Relaxed surfaces of Hf3TiN2 (Pm)

Miller indices refer to the conventional cell with roughly a = 5.3 Å, b = 3.2 Å, c = 5.1 Å, beta = 92.0°. A slab's termination, or an adsorbate's site, needn't be the most stable one. Unless it was free, the lattice is the bulk crystal's, which may come from another functional.

A (101) slab with N added as an adsorbate (12 Hf, 9 N and 4 Ti atoms), relaxed in RPBE with the first 12 atoms held:
25
Lattice="6.4453 0 0 0 7.6294 0 0 0 21.6352" pbc="T T F"
Hf 0 3.619 6.375
Hf 3.223 3.619 6.375
Hf 1.611 1.303 7.635
Hf 4.834 1.303 7.635
N 0 7.372 7.64
N 3.223 7.372 7.64
N 1.611 3.552 7.844
N 4.834 3.552 7.844
Hf 1.611 5.843 7.833
Hf 4.834 5.843 7.833
Ti 0 3.479 9.208
Ti 3.223 3.479 9.208
Hf 3.243 7.56 9.93
Hf 6.425 7.56 9.93
Hf 4.834 5.214 11.255
N 1.611 7.578 11.334
Hf 1.611 2.163 11.53
Hf 4.834 2.155 11.502
N 3.225 3.673 11.506
N 6.442 3.673 11.506
Hf 1.611 5.213 11.49
N 4.834 7.499 11.566
Ti 0.154 7.32 12.797
Ti 3.069 7.319 12.797
N 1.611 6.293 13.478

A (101) slab with N added as an adsorbate (12 Hf, 9 N and 4 Ti atoms), relaxed in RPBE with the first 12 atoms held:
25
Lattice="6.4453 0 0 0 7.6294 0 0 0 21.6352" pbc="T T F"
Ti 0 7.472 6.408
Ti 3.223 7.472 6.408
Hf 1.611 2.176 7.622
Hf 4.834 2.176 7.622
N 1.611 7.528 7.632
N 4.834 7.528 7.632
N 0 3.71 7.661
N 3.223 3.71 7.661
Hf 1.611 5.226 7.817
Hf 4.834 5.226 7.817
Hf 0 7.592 9.208
Hf 3.223 7.592 9.208
Ti 0.003 3.543 9.928
Ti 3.22 3.543 9.928
N 4.834 3.649 11.172
N 1.611 3.635 11.29
Hf 1.611 5.911 11.33
Hf 4.834 5.885 11.336
Hf 1.611 1.385 11.387
N 3.224 7.42 11.51
N 6.444 7.42 11.51
Hf 4.834 1.354 11.637
Hf 3.26 3.567 12.856
Hf 6.408 3.567 12.856
N 4.834 2.439 13.522

A (11-1) slab (9 Hf, 6 N and 3 Ti atoms), relaxed in RPBE with the first 7 atoms held:
18
Lattice="6.1267 0 0 -1.8605 5.9962 0 0 0 21.3716" pbc="T T F"
N 1.08 3.405 6.667
N 4.48 1.17 7.338
Hf -1.742 5.924 7.372
Ti -0.573 2.989 7.523
Hf 1.337 5.288 7.581
Hf 2.581 2.359 7.669
N -0.5 4.681 8.711
Hf 4.568 1.125 9.755
Ti 3.819 4.221 9.817
N 2.705 2.404 9.891
Hf 1.499 0.509 10.059
Hf 0.763 3.578 10.204
N 3.901 5.891 11.178
Hf 2.844 2.433 12.131
Ti 2.109 5.312 12.112
Hf -0.178 1.689 12.456
N 0.955 3.596 12.55
Hf -0.973 4.733 12.522

A (11-1) slab (9 Hf, 6 N and 3 Ti atoms), relaxed in RPBE with the first 11 atoms held:
18
Lattice="6.1267 0 0 -1.8605 5.9962 0 0 0 21.3716" pbc="T T F"
N 0.994 3.62 6.35
Hf -0.158 1.722 6.443
Hf -0.916 4.769 6.356
Hf 2.868 2.432 6.722
Ti 2.158 5.332 6.756
N 3.932 5.913 7.698
Hf 0.835 3.601 8.711
Hf 1.51 0.511 8.843
N 2.734 2.412 8.931
Ti 3.895 4.225 9.02
Hf 4.578 1.125 9.14
N -0.453 4.702 10.19
Hf 2.596 2.361 11.204
Hf 1.368 5.292 11.302
Ti -0.555 3.001 11.355
N 4.498 1.183 11.535
Hf -1.719 5.941 11.505
N 1.102 3.407 12.214

A (11-1) slab with N added as an adsorbate (9 Hf, 7 N and 3 Ti atoms), relaxed in RPBE with the first 7 atoms held:
19
Lattice="6.1267 0 0 -1.8605 5.9962 0 0 0 21.3716" pbc="T T F"
N 1.08 3.405 6.667
N 4.48 1.17 7.338
Hf -1.742 5.924 7.372
Ti -0.573 2.989 7.523
Hf 1.337 5.288 7.581
Hf 2.581 2.359 7.669
N -0.5 4.681 8.711
Hf 4.594 1.146 9.766
Ti 3.812 4.228 9.751
N 2.696 2.401 9.912
Hf 1.541 0.463 10.075
Hf 0.737 3.514 10.172
N 3.817 5.788 11.209
Hf 2.857 2.391 12.149
Ti 1.904 5.412 12.108
Hf -0.067 1.591 12.491
N 0.954 3.528 12.497
Hf -0.947 4.657 12.503
N 1.937 0.536 12.585

A (11-1) slab with N added as an adsorbate (9 Hf, 7 N and 3 Ti atoms), relaxed in RPBE with the first 11 atoms held:
19
Lattice="6.1267 0 0 -1.8605 5.9962 0 0 0 21.3716" pbc="T T F"
N 0.994 3.62 6.35
Hf -0.158 1.722 6.443
Hf -0.916 4.769 6.356
Hf 2.868 2.432 6.722
Ti 2.158 5.332 6.756
N 3.932 5.913 7.698
Hf 0.835 3.601 8.711
Hf 1.51 0.511 8.843
N 2.734 2.412 8.931
Ti 3.895 4.225 9.02
Hf 4.578 1.125 9.14
N -0.379 4.754 10.166
Hf 2.514 2.328 11.23
Hf 1.452 5.191 11.34
Ti -0.752 3.103 11.4
Hf 0.151 0.043 11.514
N 4.461 1.215 11.495
N 3.547 4.177 11.568
N 0.906 3.263 12.232
